Relaxed structures: amorphous Si66Al17Y17 oxynitride with 45% N

A learned potential made each cell by melting and quenching, and DFT then relaxed it at 0 K.

A cell of the glass, with its volume free (Al7N28O33Si27Y7), relaxed in r2SCAN+rVV10:
102
Lattice="10.8136 0 0 0 10.8136 0 0 0 10.8136" pbc="T T T"
Al 10.205 9.129 0.01
O 1.047 1.648 0.105
N 2.006 5.955 0.149
N 9.334 0.127 0.318
N 7.66 6.507 0.284
O 1.133 9.391 0.384
Si 0.43 5.44 0.472
N 6.433 10.237 0.517
O 10.309 6.769 0.604
O 3.451 3.219 0.838
Si 6.575 5.265 0.784
Si 7.988 9.946 0.825
Si 4.113 1.714 1.17
N 8.948 8.71 1.345
Si 8.854 7.035 1.418
Y 7.463 2.126 1.549
O 5.196 5.842 1.63
O 3.071 0.61 1.784
N 7.461 4.253 1.796
O 0.41 4.537 1.839
Y 0.838 0.518 1.857
Y 3.054 5.018 1.906
Y 3.734 9.245 2.141
N 5.359 1.995 2.314
O 10.24 1.603 3.012
N 9.06 6.429 3.003
O 5.678 8.241 3.12
Al 5.315 6.551 3.276
O 3.4 6.994 3.347
Al 8.014 4.927 3.386
Si 0.322 4.54 3.489
O 1.56 3.504 3.735
O 7.819 2.32 3.833
Si 4.812 2.524 3.754
N 1.969 10.211 3.878
O 4.68 10.351 3.877
N 4.104 4.168 4.036
N 0.902 6.084 3.958
O 10.495 8.626 4.05
Si 10.182 7.016 4.142
N 7.528 10.007 4.136
Si 9.409 2.204 4.21
N 9.708 3.987 4.343
N 6.496 5.57 4.319
Si 6.024 9.365 4.257
N 3.452 1.787 4.474
Si 3.302 0.126 4.658
Si 2.33 6.849 4.69
Si 2.764 3.29 4.809
Si 0.964 9.319 4.897
O 5.825 2.888 5.066
Si 5.483 4.548 5.127
Si 8.019 10.545 5.606
N 9.074 1.188 5.65
Al 7.344 2.22 5.67
O 3.436 6.214 5.707
O 9.716 6.522 5.677
N 1.673 8.019 5.66
O 5.583 8.927 5.821
O 0.966 1.883 6.177
Al 9.374 4.758 6.209
O 0.294 10.052 6.217
O 3.64 10.611 6.234
N 6.568 0.544 6.394
N 2.587 3.88 6.384
O 7.932 3.695 6.496
O 5.147 4.738 6.721
O 8.619 9.462 6.733
Al 10.536 0.805 6.772
Si 5.118 10.182 6.774
Si 3.564 5.198 6.961
Si 1.288 3.116 7.171
Y 10.746 7.965 7.237
N 10.702 4.046 7.348
Si 6.481 0.841 8.135
O 6.038 2.389 8.293
N 8.901 5.751 8.306
Si 8.226 9.386 8.365
N 5.3 10.442 8.448
O 0.746 6.288 8.529
N 10.477 1.08 8.621
O 1.977 2.537 8.596
Si 10.417 5.09 8.631
N 3.352 5.473 8.571
O 7.116 8.235 8.6
N 7.926 0.228 8.767
Y 7.527 3.948 8.756
O 2.192 8.087 9.077
O 2.043 10.718 9.108
N 9.557 8.616 9.172
Si 2.236 6.44 9.344
Si 1.181 1.279 9.386
Al 8.223 7.107 9.397
Y 4.186 3.271 9.488
Si 9.126 1.063 9.68
Si 2.374 9.411 10.025
O 8.395 2.464 10.116
O 10.627 4.477 10.125
Si 5.089 10.458 10.245
O 5.972 4.492 10.255
N 4.67 1.293 10.459
N 3.873 9.365 10.755

A cell of the glass, with its volume free (Al7N28O35Si28Y7), relaxed in r2SCAN+rVV10:
105
Lattice="10.6284 0 0 0 10.6284 0 0 0 10.6284" pbc="T T T"
O 4.833 1.597 0.119
Y 9.141 4.575 0.186
O 7.133 8.104 0.228
Y 2.756 9.023 0.169
Si 0.818 1.05 0.498
Si 8.543 0.736 0.613
O 0.651 8.311 0.603
O 2.173 0.278 0.781
N 8.444 2.392 0.999
O 0.773 2.634 1.008
N 10.09 0.126 1.086
N 4.861 10.048 1.137
O 4.262 3.884 1.339
O 7.603 10.247 1.409
Si 4.942 1.039 1.667
Si 7.628 8.621 1.682
O 7.132 4.603 1.757
Si 10.41 9.201 1.762
Si 7.388 3.001 2.128
N 9.167 8.043 2.222
O 10.175 4.688 2.293
N 3.23 8.174 2.26
Si 0.633 3.408 2.448
Si 4.679 8.984 2.401
N 6.188 1.842 2.515
N 3.62 1.595 2.706
N 6.269 8.192 2.739
Si 3.594 3.317 2.785
Y 5.532 5.721 2.759
N 2.126 4.177 2.968
Al 10.006 6.419 3.053
N 0.827 9.649 3.108
N 1.126 6.848 3.403
Si 1.94 8.325 3.388
N 0.294 2.239 3.636
O 7.803 3.255 3.793
O 4.609 3.896 3.896
Si 2.197 5.642 3.921
N 4.7 9.836 3.919
Si 0.603 0.601 3.993
Si 3.792 0.718 4.148
O 3.734 6.264 4.158
Si 6.397 9.244 4.175
N 7.519 10.443 4.167
Al 6.702 1.561 4.275
N 9.242 5.759 4.622
O 6.494 5.381 4.72
N 2.21 0.586 4.837
Si 7.928 4.63 4.81
O 2.579 8.572 5.043
O 10.04 0.288 5.112
O 4.897 1.398 5.252
Si 8.451 0.185 5.537
O 1.816 5.167 5.465
N 6.189 8.302 5.541
Y -0.001 3.521 5.637
Al 4.378 8.456 5.647
O 7.603 1.595 5.816
Y 4.525 4.988 5.91
Si 2.332 9.965 5.949
O 8.396 3.919 6.183
Si 9.628 6.492 6.173
N 0.216 7.671 6.321
O 3.925 10.083 6.473
O 3.866 2.925 6.853
O 8.272 7.015 6.918
Si 7.244 8.311 6.854
N 8.122 9.796 6.886
Si 4.408 1.227 6.967
O 4.137 7.242 6.956
O 10.407 5.302 7.055
Al 1.329 6.222 7.101
N 1.304 10.07 7.248
N 1.218 2.56 7.419
O 9.42 1.282 7.534
O 5.989 4.659 7.528
Si 0.444 8.633 7.704
Y 7.412 2.708 7.795
O 2.516 5.034 7.803
O 5.734 1.113 7.862
Si 2.67 3.353 7.949
Si 1.593 0.908 8.106
O 3.213 1.034 8.168
Si 8.889 10.511 8.273
N 6.461 8.058 8.352
Si 4.78 7.554 8.478
Al 10.355 2.388 8.587
N 1.339 7.548 8.684
O 9.886 9.265 8.66
O 9.148 3.496 8.994
Si 5.861 5.11 9.089
O 4.145 8.894 9.133
N 0.651 1.111 9.461
N 4.526 6.142 9.451
Al 7.811 7.263 9.489
N 8.032 0.457 9.594
N 3.104 3.472 9.573
O 7.305 5.603 9.628
Al 2.721 5.316 9.676
Y 5.935 10.187 9.707
O 5.82 3.643 9.821
O 9.475 6.824 9.932
Si 0.482 7 10.092
Si 4.425 3.134 10.484
N 1.172 5.575 10.558

A cell of the glass, with its volume free (Al7N26O32Si25Y7), relaxed in r2SCAN+rVV10:
97
Lattice="10.4841 0 0 0 10.4841 0 0 0 10.4841" pbc="T T T"
O 10.333 1.938 0.136
O 4.581 10.274 0.125
O 2.766 1.674 0.151
O 7.253 5.6 0.224
N 9.585 9.75 0.245
Si 0.456 5.79 0.268
O 7.858 3.056 0.515
Al 0.622 8.746 0.549
O 1.988 9.74 0.632
O 1.766 4.911 0.746
Si 8.012 9.226 0.692
Si 3.201 0.252 0.86
Si 4.08 6.3 0.972
O 5.562 7.193 1.143
O 7.068 10.378 1.344
N 8.079 7.797 1.645
N 10.135 6.039 1.707
Si 6.952 6.436 1.684
O 3.022 7.326 1.663
O 4.439 4.984 1.878
Al 10.029 2.068 1.991
N 5.693 2.524 1.979
Si 7.309 3.109 2.119
O 3.515 0.469 2.441
O 0.045 8.591 2.384
Al 1.805 4.538 2.495
Si 9.463 7.317 2.507
N 7.792 4.692 2.595
N 0.17 3.636 2.743
Si 4.555 3.598 2.747
Si 9.541 4.906 2.839
N 8.312 1.987 2.881
O 2.942 3.161 2.865
Y 5.661 0.274 3.128
O 6.443 6.613 3.334
Al 2.922 7.749 3.362
N 10.483 0.809 3.467
O 4.551 8.519 3.513
O 2.223 5.929 3.69
Si 0.162 9.609 3.747
N 9.362 6.325 3.934
Y 2.377 1.313 4.158
Si 5.899 7.92 4.178
N 1.768 9.229 4.164
Si 9.16 1.725 4.326
N 5.102 3.852 4.312
N 6.872 9.265 4.28
Y 7.129 5.044 4.848
N 9.551 8.885 4.891
O 8.317 0.751 5.435
N 4.621 1.114 5.408
N 9.429 3.045 5.355
Si 9.625 7.126 5.434
O 3.12 7.648 5.391
Si 8.067 9.601 5.371
Al 1.991 5.858 5.472
Si 5.026 2.813 5.635
N 5.752 7.127 5.729
Si 1.671 8.483 5.707
N 0.739 7.116 5.97
N 1.52 4.206 6.064
N 1.215 1.477 6.155
Si 0.382 2.976 6.285
O 6.454 3.317 6.318
N 8.358 6.482 6.345
Si 4.244 7.242 6.565
O 4.043 3.288 6.898
Si 7.089 7.379 6.904
Al 4.556 0.102 7.025
N 3.448 5.802 6.988
N 7.632 9.053 6.971
O 1.862 9.477 6.954
Y 8.15 2.466 7.243
Si 2.74 4.234 7.239
Si 1.595 0.516 7.441
O 4.359 8.738 7.367
O 10.213 2.959 7.836
O 5.95 0.324 8.135
O 3.167 0.883 8.098
O 6.235 6.899 8.201
Si 7.396 9.998 8.346
Y 5.319 4.874 8.634
O 0.608 0.42 8.713
N 2.231 3.476 8.714
O 7.469 3.993 8.713
N 8.341 0.821 8.874
Si 3.279 2.259 9.212
O 4.819 2.719 9.366
Al 0.493 3.351 9.394
Y 4.957 8.201 9.591
Si 9.814 0.588 9.716
O 7.186 9.002 9.683
N 4.09 6.199 9.809
N 9.895 4.724 9.899
Si 8.236 4.446 10.07
O 0.716 7.268 10.159
Y 6.259 1.414 10.332

A cell of the glass, with its volume free (Al6N27O33Si27Y7), relaxed in r2SCAN+rVV10:
100
Lattice="10.8004 0 0 0 10.8004 0 0 0 10.8004" pbc="T T T"
Si 5.186 1.221 0.047
Si 7.447 7.406 0.009
N 0.822 5.702 0.218
Si 2.366 2.415 0.905
O 5.634 4.231 0.925
N 1.583 8.172 0.938
O 9.185 2.988 0.973
N 3.627 6.339 1.074
Si 1.923 6.573 1.23
O 10.293 9.945 1.24
O 8.003 0.453 1.253
O 7.511 7.939 1.538
O 5.216 0.772 1.614
Y 9.831 5.092 1.643
N 1.341 1.277 1.746
Al 4.127 4.763 1.698
Si 8.309 1.983 1.884
N 2.771 3.661 1.946
Si 9.141 10.491 2.223
N 7.704 5.259 2.398
Y 1.924 9.618 2.39
Si 6.463 4.189 2.489
N 6.897 2.545 2.701
O 1.456 5.842 2.754
Si 7.669 6.899 2.803
N 9.514 1.268 2.92
O 0.281 3.581 2.929
Si 0.305 1.871 2.983
Si 5.737 1.27 3.06
Si 1.779 4.28 3.166
O 9.301 7.065 3.194
N 4.994 4.68 3.475
N 8.716 9.606 3.629
O 6.251 10.64 3.629
O 3.343 7.723 3.669
O 0.505 8.921 3.705
O 6.456 7.235 3.776
Al 4.855 6.699 4.115
Si 9.856 8.372 4.125
N 4.616 1.828 4.244
N 0.554 1.563 4.599
Si 4.23 3.495 4.631
Si 7.463 10.237 4.618
N 2.481 3.739 4.66
Al 9.755 0.993 5.302
Si 3.143 8.196 5.264
N 7.901 0.92 5.402
N 3.869 9.759 5.406
Si 4.084 0.644 5.518
Si 1.642 2.423 5.586
N 9.75 8.08 5.748
O 6.972 9.123 5.72
N 4.499 7.217 5.867
N 2.69 1.263 6.163
O 4.748 3.858 6.178
O 0.357 5.857 6.268
N 1.836 8.124 6.314
Al 5.303 8.893 6.312
O 5.445 0.516 6.485
Si 0.301 7.455 6.571
O 0.696 3.044 6.747
Si 6.94 1.042 6.814
N 10.234 0.316 6.91
Y 1.522 10.342 7.125
Al 0.446 4.595 7.362
Y 8.351 8.309 7.444
Y 3.643 5.97 7.608
N 6.716 2.484 7.72
Si 5.131 3.256 7.726
O 8.284 6.224 7.865
O 7.682 10.762 7.874
O 5.591 8.822 8.035
O 3.935 2.287 8.127
O 10.692 7.854 8.144
Si 9.254 0.354 8.23
O 1.835 4.888 8.456
N 5.079 4.572 8.782
O 10.259 4.647 8.924
O 1.604 0.48 9.112
O 8.975 1.812 9.102
Al 2.674 1.885 9.215
Si 8.779 5.485 9.19
Si 7.52 2.633 9.251
O 3.522 7.115 9.286
O 9.794 10.185 9.41
Si 5.769 9.333 9.555
O 5.452 0.087 9.712
N 7.686 4.267 9.713
Si 1.016 4.552 9.851
O 7.319 8.771 9.862
Si 6.094 4.845 10.082
N 1.379 2.947 10.283
Y 10.686 8.206 10.341
O 6.523 2.136 10.463
N 6.044 6.49 10.475
N 8.927 6.592 10.509
Y 10.713 1.069 10.615
Si 4.418 7.159 10.613
N 3.637 1.828 10.771
O 4.833 8.735 10.764

A cell of the glass, with its volume free (Al7N27O33Si27Y6), relaxed in r2SCAN+rVV10:
100
Lattice="10.7014 0 0 0 10.7014 0 0 0 10.7014" pbc="T T T"
Si 2.872 8.204 0.021
O 2.724 5.037 0.51
O 5.473 0.259 0.606
Y 1.026 3.827 0.716
N 7.753 5.906 0.934
Al 7.027 9.793 0.992
O 7.591 2.364 1.081
Si 9.373 6.45 1.186
O 10.482 1.544 1.36
O 10.526 5.393 1.431
N 8.747 10.124 1.422
Y 1.664 0.245 1.479
Y 6.329 4.151 1.597
O 3.045 7.934 1.584
O 6.283 8.378 1.804
O 2.105 2.408 2.07
Si 7.202 7.048 2.117
Si 5.114 0.855 2.292
N 4.854 2.523 2.289
N 8.865 7.51 2.492
Si 9.387 9.162 2.619
Y 8.725 1.328 2.687
N 6.527 0.208 2.919
N 0.354 9.492 2.901
N 3.714 10.7 2.887
Si 3.358 2.836 3.013
N 6.026 6.2 3.028
Y 4.418 8.209 3.137
O 3.205 4.457 3.355
N 7.854 4.204 3.927
O 8.678 9.863 4.025
Si 6.754 5.424 4.305
Si 7.096 10.216 4.343
Si 1.011 9.375 4.424
Si 3.139 0.324 4.492
O 2.683 9.055 4.461
N 3.161 2.086 4.555
Si 3.699 5.102 4.722
O 3.481 6.684 4.758
O 1.379 0.291 4.919
N 9.741 2.312 4.922
O 6.295 8.93 4.945
O 5.282 4.61 4.966
Si 8.946 3.86 5.181
O 7.309 0.767 5.394
O 7.149 6.251 5.579
N 0.709 8.389 5.767
O 4.024 0.098 5.87
Al 2.466 7.755 5.872
Si 8.559 1.575 6.034
O 2.887 4.334 6.008
O 9.901 4.92 6.011
Al 0.451 1.475 6.053
Si 3.255 2.545 6.184
Al 7.079 7.849 6.176
Al 5.959 3.597 6.283
O 8.735 8.263 6.321
N 7.821 3.122 6.49
N 4.726 2.533 6.945
Si 10.189 8.27 6.95
O 3.668 8.586 6.919
N 9.688 0.814 7.017
N 1.894 2.123 7.117
O 2.757 6.496 7.222
Si 3.839 10.143 7.338
Si 2.467 4.932 7.618
Si 10.164 5.338 7.62
O 6.221 4.74 7.662
N 6.133 7.756 7.793
N 10.621 6.939 7.949
O 7.571 10.153 7.881
O 0.923 4.589 7.991
Al 4.286 7.328 8.007
Si 7.607 3.914 8.058
O 2.453 10.532 8.07
Si 9.097 10.591 8.331
N 10.153 9.274 8.441
N 8.771 5.009 8.501
Si 6.438 9.248 8.6
N 5 10.164 8.606
Si 2.235 1.373 8.676
Al 4.862 3.035 8.732
N 3.645 4.532 8.724
N 6.841 2.894 9.223
Si 10.638 7.925 9.379
N 3.755 1.71 9.535
Y 7.175 6.404 9.529
N 8.867 0.822 9.744
N 3.828 7.186 9.758
N 1.129 1.397 9.934
Si 4.372 0.215 10.021
O 6.93 8.865 10.095
Si 8.042 2.287 10.214
Si 3.837 5.48 10.159
O 1.305 8.189 10.227
O 9.582 3.066 10.274
Si 10.272 1.53 10.416
O 9.578 7.3 10.451
O 5.391 5.151 10.579
O 3.203 9.888 10.645

A cell of the glass, with its volume free (Al7N26O32Si25Y7), relaxed in r2SCAN+rVV10:
97
Lattice="10.501 0 0 0 10.501 0 0 0 10.501" pbc="T T T"
Si 4.64 6.474 0.147
Si 7.603 1.377 0.189
O 3.258 5.597 0.194
O 4.479 8.164 0.219
O 3.527 2.497 0.277
Si 8.434 9.03 0.323
Al 5.018 1.511 0.453
N 0.811 7.96 0.582
N 6.495 2.537 0.65
O 7.46 10.28 0.77
O 9.054 1.752 0.852
Y 7.473 4.663 0.886
O 0.934 2.163 1.348
Al 1.639 0.572 1.424
O 0.803 5.321 1.438
N 5.589 5.904 1.449
O 5.173 0.28 1.707
O 9.006 8.611 1.822
Y 2.457 4.006 1.873
Si 0.185 8.464 2.087
O 8.927 5.267 2.436
N 0.668 10.036 2.564
O 2.889 0.764 2.717
Si 10.465 5.563 2.814
Y 6.823 9.01 2.873
Si 4.816 5.734 2.955
O 3.273 6.306 3.007
Si 4.355 0.125 3.055
Y 9.469 1.328 3.058
N 0.333 7.272 3.369
N 4.472 9.029 3.58
N 4.403 4.223 3.712
N 0.919 4.522 3.826
N 7.808 0.154 4.071
O 5.802 6.518 4.083
Al 1.622 0.164 4.175
O 5.12 1.078 4.209
O 1.065 1.793 4.26
O 7.98 7.934 4.414
N 9.39 2.841 4.828
Si 0.512 3.211 4.848
Y 2.598 5.533 4.904
Si 0.581 7.98 4.921
Si 3.674 8.818 5.052
O 0.328 9.616 5.057
Si 5.088 3.729 5.201
O 8.451 5.211 5.189
Al 6.908 1.262 5.255
N 6.671 3.119 5.304
Si 8.359 6.753 5.426
N 3.052 10.382 5.456
N 2.195 7.833 5.62
Si 4.352 0.955 5.711
Si 8.231 3.676 5.715
Si 5.588 6.662 5.688
N 3.953 2.597 5.898
Y 8.747 9.586 5.851
N 9.906 7.338 5.997
O 4.727 7.99 6.026
O 1.508 3.623 6.185
N 4.753 5.275 6.256
O 7.018 6.825 6.482
N 5.727 0.526 6.638
O 8.411 1.037 6.598
Si 2.787 2.966 7.037
N 8.512 3.535 7.449
Si 2.313 7.969 7.447
Si 9.928 7.333 7.738
O 2.723 6.401 7.761
Si 4.188 5.531 7.932
Si 8.671 1.879 7.981
O 8.517 8.107 7.968
N 2.419 1.809 8.217
N 3.324 9.035 8.244
Si 6.084 0.272 8.284
N 3.498 4.022 8.258
N 10.13 5.805 8.309
N 0.802 8.299 8.265
O 6.134 9.011 8.505
Si 8.898 4.719 8.638
Al 7.042 7.238 8.746
Al 2.93 0.232 8.822
O 10.038 1.764 8.827
N 7.433 1.109 8.955
N 5.176 6.466 8.961
O 7.581 5.542 9.132
Si 4.658 8.952 9.306
Si 2.758 3.023 9.414
N 4.739 0.282 9.47
Y 1.218 6.008 9.942
Si 0.653 9.071 9.856
O 9.627 9.656 9.917
O 1.385 3.685 9.958
O 9.259 3.998 10.085
O 1.729 10.37 10.19
Al 10.382 2.616 10.373
O 7.522 7.803 10.402
